Relaxed structures: amorphous Si56Ca32Al12 oxide

A learned potential made each cell by melting and quenching, and DFT then relaxed it at 0 K.

A cell of the glass, with its volume free (Al4Ca12O60Si21), relaxed in r2SCAN+rVV10:
97
Lattice="10.7206 0 0 0 10.7206 0 0 0 10.7206" pbc="T T T"
O 2.908 9.13 0.107
Si 0.336 10.629 0.065
O 5.08 2.49 0.207
Si 4.743 4.053 0.28
Ca 3.192 0.697 0.385
O 8.813 2.962 0.384
Si 3.939 7.971 0.4
O 10.413 9.014 0.443
O 5.408 8.598 0.786
O 6.673 0.363 0.972
O 7.904 8.694 1.002
Ca 1.537 5.386 1.127
O 1.088 0.453 1.336
Ca 7.869 6.269 1.38
Si 6.555 9.528 1.357
O 9.953 4.963 1.567
O 3.603 6.918 1.595
O 4.455 4.394 1.816
Si 9.314 9.014 1.765
Si 9.194 3.593 1.856
O 7.703 4.136 2.428
O 3.784 1.478 2.524
O 9.633 7.587 2.458
O 9.252 10.362 2.543
O 9.647 2.546 2.986
O 6.542 9.558 2.977
Ca 7.595 1.178 3.131
Al 3.961 3.215 3.122
O 2.215 3.964 3.055
Al 4.48 6.612 3.128
O 6.164 6.014 3.212
Ca 0.372 0.426 3.526
O 1.043 6.273 3.46
Si 6.697 4.53 3.723
O 5.66 3.304 3.811
Si 10.505 7.334 3.886
O 4.432 8.222 3.902
Si 3.584 0.888 4.063
Si 2.069 5.164 4.117
Si 5.537 9.316 4.237
O 3.537 5.76 4.346
O 0.393 8.744 4.265
O 2.356 10.657 4.334
O 4.943 0.076 4.521
O 3.52 2.346 4.791
Ca 9.812 4.203 4.785
O 9.531 6.488 4.813
O 7.526 4.552 5.115
O 7.85 0.564 5.186
Ca 2.386 8.611 5.44
O 1.413 4.63 5.53
O 6.502 8.905 5.478
Si 7.436 10.092 6.145
O 9.412 2.583 6.151
Ca 8.212 6.322 6.628
O 8.724 9.114 6.626
Ca 7.2 2.629 6.702
Ca 3.362 3.173 6.782
O 1.297 6.988 6.804
O 1.105 1.749 6.955
Si 0.99 5.457 6.962
O 0.977 9.773 7.027
O 3.735 7.682 7.144
O 6.374 0.176 7.186
Si 10.253 1.889 7.28
O 10.171 5.157 7.258
Si 10.116 9.622 7.399
O 3.577 10.578 7.473
O 9.617 0.421 7.656
O 5.33 3.664 7.797
Al 1.974 0.552 7.954
O 1.945 4.56 8.02
O 5.957 6.286 7.952
Si 5.088 10.339 8.081
O 7.767 4.524 8.235
Si 4.85 7.448 8.225
O 5.658 8.844 8.392
Si 6.222 4.766 8.576
Ca 2.038 8.169 8.64
O 10.145 8.599 8.667
O 9.925 2.575 8.756
O 2.652 2.141 8.924
O 7.491 1.709 9.285
Si 2.148 3.62 9.399
O 5.003 0.33 9.515
Ca 9.772 4.774 9.479
O 1.264 10.63 9.472
O 4.119 7.15 9.69
Si 8.965 1.89 9.884
Si 10.179 7.693 10.003
O 0.787 6.811 10.071
O 3.369 4.383 10.185
O 5.96 4.873 10.234
O 8.882 6.806 10.178
Al 6.154 1.318 10.305
O 0.923 3.762 10.388
O 9.602 0.545 10.473

A cell of the glass, with its volume free (Al4Ca12O60Si21), relaxed in r2SCAN+rVV10:
97
Lattice="11.0924 0 0 0 11.0924 0 0 0 11.0924" pbc="T T T"
Ca 5.688 0.8 0.076
Si 3.584 9.846 0.085
Ca 2.6 6.401 0.335
Ca 2.339 2.071 0.617
O 9.8 4.548 0.758
O 3.669 0.116 0.932
O 2.824 8.691 0.901
Si 8.54 1.298 1.04
O 7.165 2.141 1.132
O 8.099 10.788 1.199
O 5.741 7.15 1.328
O 2.309 4.537 1.383
O 0.702 7.411 1.546
O 9.63 1.641 2.163
Si 1.843 8.308 2.209
Ca 10.971 5.378 2.441
O 3.806 2.709 2.498
O 2.903 7.113 2.696
Si 6.369 7.673 2.698
O 1.478 1.214 2.845
Si 2.899 4.012 2.775
O 6.488 9.275 2.824
Ca 5.979 3.22 2.93
O 7.854 7.033 2.944
Al 7.978 10.165 2.854
O 9.373 9.145 3.241
O 1.743 9.503 3.233
Ca 3.608 0.446 3.388
O 1.487 3.791 3.642
Al 9.481 2.343 3.725
O 3.881 4.997 3.672
O 9.422 4.142 3.775
Si 3.807 6.603 3.888
O 5.33 7.188 3.909
Si 9.043 7.676 3.895
Ca 11.083 10.631 3.96
O 5.744 1.292 4.051
Si 1.276 2.215 4.094
O 10.34 6.786 4.124
O 8.302 0.231 4.169
O 6.753 4.825 4.4
O 7.912 2.525 4.606
O 10.879 1.904 4.665
Si 8.158 4.194 4.819
Si 7.022 0.96 4.975
O 2.46 1.932 5.136
O 3.103 7.104 5.254
O 8.358 7.823 5.385
O 6.516 10.419 5.571
O 3.834 10.899 5.724
Ca 6.543 6.551 5.896
O 10.664 10.42 6.246
O 8.544 4.723 6.297
Si 5.119 10.187 6.349
Ca 10.124 6.461 6.374
O 4.962 8.563 6.451
Al 3.026 1.181 6.578
O 7.156 1.44 6.606
Ca 8.585 9.689 6.589
Si 3.606 7.668 6.668
O 0.912 6.002 7.343
O 1.717 0.518 7.449
O 4.255 6.352 7.379
O 2.541 8.582 7.44
O 4.007 2.248 7.544
Si 0.255 11.023 7.57
O 5.333 10.865 7.826
Si 6.7 0.672 7.978
O 6.971 6.331 8.078
O 9.113 8.034 8.216
O 10.328 0.968 8.335
Ca 7.653 4.069 8.265
O 7.801 10.777 8.55
O 0.392 9.732 8.667
O 5.203 4.272 8.77
Si 4.338 5.663 8.848
Si 1.334 5.962 8.838
Si 4.724 2.667 8.896
Si 1.813 8.959 8.859
O 6.288 1.945 8.96
Si 8.093 7.046 8.982
O 2.791 5.249 9.214
O 9.671 3.37 9.368
O 1.569 7.486 9.527
O 8.888 5.709 9.56
Si 10.37 1.889 9.693
O 2.772 9.892 9.757
O 0.382 5.278 9.945
O 4.73 6.7 10.008
Ca 9.047 9.796 10.045
O 7.464 7.936 10.214
O 4.152 2.301 10.32
Si 9.986 4.732 10.317
O 0.671 1.999 10.374
O 9.226 1.144 10.64
Al 5.818 7.83 10.826
O 5.133 9.455 10.822

A cell of the glass, with its volume free (Al6Ca12O63Si21), relaxed in r2SCAN+rVV10:
102
Lattice="11.1141 0 0 0 11.1141 0 0 0 11.1141" pbc="T T T"
O 5.568 0.785 0.152
Ca 0.513 2.042 0.261
O 3.168 2.089 0.437
O 9.865 5.723 0.563
Si 0.07 6.645 0.618
Si 3.729 8.213 0.743
O 10.679 8.21 0.7
O 4.488 9.666 0.67
O 0.013 10.998 0.651
Al 0.908 9.485 0.904
O 8.678 10.164 1.033
Si 4.61 1.894 1.078
O 5.505 3.301 1.106
O 2.291 8.498 1.476
O 1.176 6.145 1.643
O 7.008 8.153 1.598
O 4.215 7.097 1.788
O 9.665 3.11 1.99
Al 9.319 4.862 1.998
O 7.677 5.534 2.129
Ca 6.47 10.35 2.101
Al 9.528 9.2 2.307
O 4.699 1.119 2.511
Al 2.54 6.836 2.486
Si 7.588 7.09 2.678
O 0.133 9.559 2.682
Ca 5.446 4.986 2.837
O 2.075 0.164 2.968
O 9.111 7.623 2.971
O 10.804 1.023 3.223
Si 9.658 2.146 3.283
O 3.258 5.32 3.35
O 8.203 1.365 3.408
O 10.241 5.281 3.474
Si 0.645 10.864 3.583
Al 3.448 0.847 3.736
O 8.863 9.972 3.802
O 6.651 6.87 4.017
O 2.318 7.442 4.192
Si 8.18 0.117 4.515
O 5.665 3.66 4.647
O 6.564 10.802 4.553
O 9.916 2.96 4.686
O 3.325 2.249 4.766
Si 9.799 4.593 4.837
Si 2.886 6 4.753
O 4.015 10.711 4.913
O 8.216 4.748 5.082
Ca 10.323 8.418 5.086
O 0.654 10.296 5.073
Si 4.607 2.853 5.512
Al 7.306 6.165 5.5
O 1.808 5.12 5.553
Si 5.394 11.051 5.687
O 4.113 6.29 5.78
O 8.684 0.665 5.887
Ca 2.402 9.169 5.902
O 8.471 7.301 6.112
O 5.442 1.515 6.165
Ca 7.693 2.773 6.152
O 10.482 5.12 6.221
Si 0.795 5.776 6.626
O 0.803 7.381 6.626
O 4.237 3.805 6.847
O 6.371 5.522 6.821
Si 4.794 5.368 6.951
O 5.534 10.048 6.959
O 9.79 9.171 7.19
Si 8.769 7.973 7.554
Ca 9.704 0.463 7.884
O 1.851 9.974 7.884
O 8.738 2.813 8.04
O 1.246 5.197 8.068
O 7.357 8.532 8.193
Si 6.603 9.969 8.209
O 7.47 0.157 8.291
O 4.318 6.056 8.332
O 9.316 7.003 8.746
Ca 0.272 8.453 8.745
Ca 9.331 4.564 9.243
O 1.347 1.098 9.345
Ca 3.214 2.553 9.298
Si 2.046 10.761 9.265
O 3.676 0.047 9.524
Ca 7.458 1.947 9.599
O 5.344 3.112 9.614
Si 1.289 5.124 9.675
O 5.878 9.762 9.674
O 9.697 9.838 9.777
Si 4.091 6.039 9.913
O 2.862 4.957 10.125
O 0.415 3.904 10.152
O 0.75 6.577 10.205
O 3.703 7.548 10.365
O 1.673 9.652 10.399
O 9.368 1.262 10.538
Si 4.83 10.639 10.508
O 7.592 4.058 10.625
Ca 8.288 8.147 10.596
Si 6.01 4.029 10.758
O 5.362 5.54 10.773
Si 9.687 10.888 11.005

A cell of the glass, with its volume free (Al4Ca12O60Si21), relaxed in r2SCAN+rVV10:
97
Lattice="11.3646 0 0 0 11.3646 0 0 0 11.3646" pbc="T T T"
Si 1.583 9.072 0.02
O 7.922 11.112 0.118
O 7.604 4.836 0.327
O 6.31 8.812 0.307
Ca 3.648 0.353 0.447
O 10.207 2.001 0.449
Ca 4.198 7.68 0.626
O 0.048 8.955 0.673
O 3.343 5.54 1.023
O 2.718 9.7 1.034
O 5.828 0.937 1.238
O 11.024 11.275 1.818
Si 10.794 1.487 1.891
O 5.265 3.885 1.931
Al 6.882 4.649 1.875
O 9.195 9.31 2.049
Si 10.743 9.681 1.981
O 0.853 2.229 2.101
Ca 7.006 9.992 2.18
Si 3.916 4.722 2.273
O 6.681 6.27 2.53
O 3.213 1.059 2.642
O 4.87 8.273 2.731
O 7.647 3.471 2.903
O 2.816 3.698 2.888
O 9.772 1.89 3.046
Si 2.168 2.204 3.102
Ca 5.525 1.86 3.247
O 0.315 9.167 3.197
Ca 3.426 10.062 3.304
Si 5.476 6.916 3.372
O 4.299 5.771 3.477
O 5.787 10.949 3.774
Si 8.696 2.774 3.901
O 1.648 2.209 4.628
Si 0.482 9.614 4.739
O 7.794 1.719 4.758
O 9.512 3.798 4.844
O 5.958 7.311 4.904
O 1.927 10.243 4.964
O 10.71 10.765 5.069
Ca 0.322 3.922 5.229
Si 5.38 11.042 5.349
O 4.323 0.881 5.432
O 3.417 7.296 5.626
O 0.109 8.292 5.574
O 4.616 9.584 5.608
Si 4.871 8.023 5.863
Ca 2.299 0.734 6.217
Al 7.73 1.064 6.375
O 6.555 11.173 6.418
Si 10.597 0.027 6.549
O 11.096 1.605 6.548
O 1.138 6.125 6.468
O 9.775 6.562 6.708
Si 11.237 7.215 6.75
Si 2.688 6.473 6.809
Ca 8.816 4.511 6.895
O 9.078 0.074 7.039
O 3.533 5.118 7.168
O 10.956 4 7.413
O 5.363 7.751 7.397
O 7.665 2.394 7.488
O 0.312 10.718 7.535
Si 11.286 2.534 7.879
O 2.849 7.448 8.126
O 1.513 2.299 8.246
O 0.046 7.944 8.173
Ca 8.822 8.041 8.292
O 5.258 3.583 8.566
Si 4.171 4.712 8.638
Si 4.38 7.553 8.68
Al 6.872 3.028 8.906
Al 0.177 9.566 8.878
O 7.883 4.483 9.088
O 10.388 2.097 9.21
O 7.259 9.37 9.239
Ca 8.705 0.125 9.336
O 4.696 6.101 9.362
O 2.844 4.265 9.504
O 9.923 9.687 9.491
Si 2.18 2.764 9.69
O 4.623 8.713 9.754
O 1.421 9.944 10.032
O 8.798 6.748 10.15
O 7.046 1.85 10.193
Si 6.025 9.498 10.235
O 3.12 1.713 10.303
Si 8.505 5.196 10.427
O 5.52 11.059 10.404
Si 10.64 2.957 10.614
O 0.887 3.254 10.619
O 9.999 4.428 10.653
Ca 1.585 5.533 11.098
O 2.078 7.579 11.055
Si 6.624 0.68 11.241
Ca 8.785 8.762 11.238

A cell of the glass, with its volume free (Al4Ca12O60Si21), relaxed in r2SCAN+rVV10:
97
Lattice="10.9154 0 0 0 10.9154 0 0 0 10.9154" pbc="T T T"
O 2.439 9.745 0.041
Ca 9.207 3.484 0.145
O 4.593 7.005 0.101
O 7.365 0.852 0.316
O 0.291 2.762 0.506
O 6.713 5.57 0.696
Al 8.122 6.585 0.689
Ca 9.15 9.783 0.727
O 9.365 5.473 1.179
O 2.313 1.359 1.296
Ca 3.945 10.872 1.302
O 2.252 7.19 1.42
O 0.214 8.993 1.455
Si 3.86 7.221 1.57
Si 1.381 2.569 1.651
O 2.147 4.062 1.875
O 8.216 7.93 1.882
Si 7.375 0.731 1.997
O 4.372 8.535 2.302
O 6.302 10.485 2.26
O 8.887 0.362 2.387
O 4.539 3.158 2.431
O 4.229 5.827 2.391
Al 0.995 7.817 2.516
O 6.965 2.184 2.578
Si 3.516 4.375 2.67
Al 9.657 5.586 2.9
O 0.694 2.246 3.123
O 0.182 6.448 3.09
Si 5.789 2.909 3.445
O 9.527 3.932 3.521
Si 8.002 7.908 3.532
Al 5.451 9.465 3.453
O 4.05 10.679 3.714
O 6.398 7.981 3.848
O 1.141 8.923 3.899
Ca 10.423 10.568 3.888
O 8.485 6.389 3.993
Si 10.81 3.196 4.143
O 6.304 4.275 4.068
O 3.309 4.523 4.31
O 8.814 9.003 4.402
O 5.286 1.953 4.642
Ca 5.359 6.139 4.666
O 0.79 4.358 4.794
O 2.348 6.825 4.784
Si 4.796 0.456 4.978
Si 2.083 5.238 5.131
O 6.034 10.31 5.076
O 10.223 2.126 5.227
Si 1.583 8.211 5.297
Ca 7.999 3.921 5.45
O 1.421 0.789 6.004
O 2.664 9.226 5.982
Ca 9.312 6.854 6.225
O 0.387 7.908 6.306
O 3.983 0.511 6.39
Ca 7.81 10.468 6.428
Si 10.878 1.345 6.523
O 7.022 6.055 6.525
O 7.435 2.106 6.617
O 9.989 0.035 6.706
O 2.161 5.184 6.722
Si 2.562 10.714 6.687
O 9.581 4.605 6.88
O 4.511 6.386 6.995
Si 6.015 6.492 7.683
O 8.726 8.581 7.728
O 0.056 2.402 7.758
Si 3.302 5.525 7.817
O 3.886 4.063 8.143
Ca 10.906 9.277 8.121
Si 7.267 2.199 8.193
Si 9.98 3.723 8.153
O 2.16 10.424 8.209
O 6.271 8.029 8.271
O 7.119 0.606 8.627
O 8.629 2.915 8.83
O 6.046 2.906 8.966
O 2.812 6.423 9.021
Si 7.771 8.264 8.978
O 5.981 5.693 9.079
Si 4.487 3.207 9.395
O 10.559 4.51 9.406
Ca 3.641 8.779 9.351
O 3.627 1.957 9.75
O 0.686 7.992 9.916
Ca 1.614 1.168 9.959
O 8.344 7.15 9.971
O 7.61 9.525 10.004
Si 6.633 10.852 10.045
O 5.147 10.379 10.244
O 10.851 10.434 10.241
Ca 1.09 5.876 10.461
Si 5.461 5.631 10.622
O 4.551 4.295 10.664
Si 0.906 9.268 10.882

A cell of the glass, with its volume free (Al4Ca12O60Si21), relaxed in r2SCAN+rVV10:
97
Lattice="11.0364 0 0 0 11.0364 0 0 0 11.0364" pbc="T T T"
Si 4.095 1.121 0.143
O 5.699 1.197 0.202
Al 9.69 9.601 0.186
O 4.389 7.564 0.26
O 2.188 6.444 0.535
O 0.301 9.926 0.728
Si 3.752 6.08 0.771
Si 9.187 6.637 0.847
O 1.101 2.847 0.897
O 10.628 5.903 1.04
O 9.14 8.232 1.232
Ca 6.687 10.322 1.206
O 3.472 1.321 1.669
O 9.534 3.102 1.671
O 8.107 5.846 1.735
Si 0.02 2.568 2.083
O 10.96 0.953 2.313
O 4.096 5.646 2.262
Si 0.427 10.462 2.267
Al 8.629 4.366 2.549
O 2.062 10.258 2.565
O 4.652 10.279 2.731
Si 3.338 0.217 2.817
O 6.488 8.504 2.853
O 6.954 4.059 3.11
Ca 6.176 6.209 3.138
O 10.737 9.489 3.284
O 0.646 3.22 3.403
O 7.942 10.719 3.385
Ca 2.58 4.407 3.578
Ca 8.662 8.55 3.6
Si 5.338 9.172 3.731
O 9.59 4.889 3.892
O 4.277 7.963 4.022
O 5.516 2.135 4.193
O 8.232 2.253 4.152
O 3.194 0.883 4.26
Si 6.813 3.116 4.435
Ca 1.067 8.302 4.529
Si 8.275 0.678 4.558
O 2.394 6.341 4.746
O 7.716 6.564 4.751
Si 4.144 1.956 5.093
Si 9.139 5.902 5.098
O 10.092 7.296 5.056
O 9.798 0.637 5.232
Ca 10.311 3.063 5.179
O 5.615 9.839 5.167
O 3.373 3.304 5.324
Si 3.611 7.211 5.292
O 7.299 0.636 5.882
O 6.885 3.745 5.873
O 4.772 6.498 6.182
O 0.298 9.65 6.22
O 2.96 8.403 6.263
Si 5.909 10.97 6.301
O 4.626 0.998 6.373
O 9.577 4.992 6.392
Si 10.116 10.664 6.485
Al 10.152 8.131 6.643
O 8.941 9.535 6.641
O 0.7 7.33 7.04
O 0.199 2.863 7.224
Si 2.099 7.862 7.607
Ca 0.701 5.048 7.656
Ca 7.823 4.202 7.792
Si 4.51 6.361 7.784
O 9.193 7.206 7.816
O 5.931 10.39 7.78
O 10.161 0.484 7.857
O 2.868 6.4 7.963
O 5.232 5.033 8.335
Si 10.563 1.998 8.405
Ca 3.757 10.606 8.366
O 5.021 7.654 8.65
O 2.255 8.943 8.756
Ca 7.884 9.933 8.802
O 9.209 2.663 8.98
Si 9.818 7.285 9.277
O 0.24 6.576 9.463
O 0.679 1.715 9.559
O 9.874 8.866 9.643
O 6.715 3.679 9.922
O 1.346 4.26 9.867
Si 5.65 4.832 9.942
Si 5.639 7.687 10.193
O 3.179 2.232 10.32
O 8.849 6.492 10.296
Si 1.622 2.741 10.398
O 6.354 6.246 10.363
O 6.536 8.959 10.41
O 3.619 10.71 10.592
O 4.254 4.89 10.788
Al 0.813 5.656 10.848
Ca 7.977 2.113 10.87
Ca 2.296 8.938 11.002
O 8.539 10.884 11.002
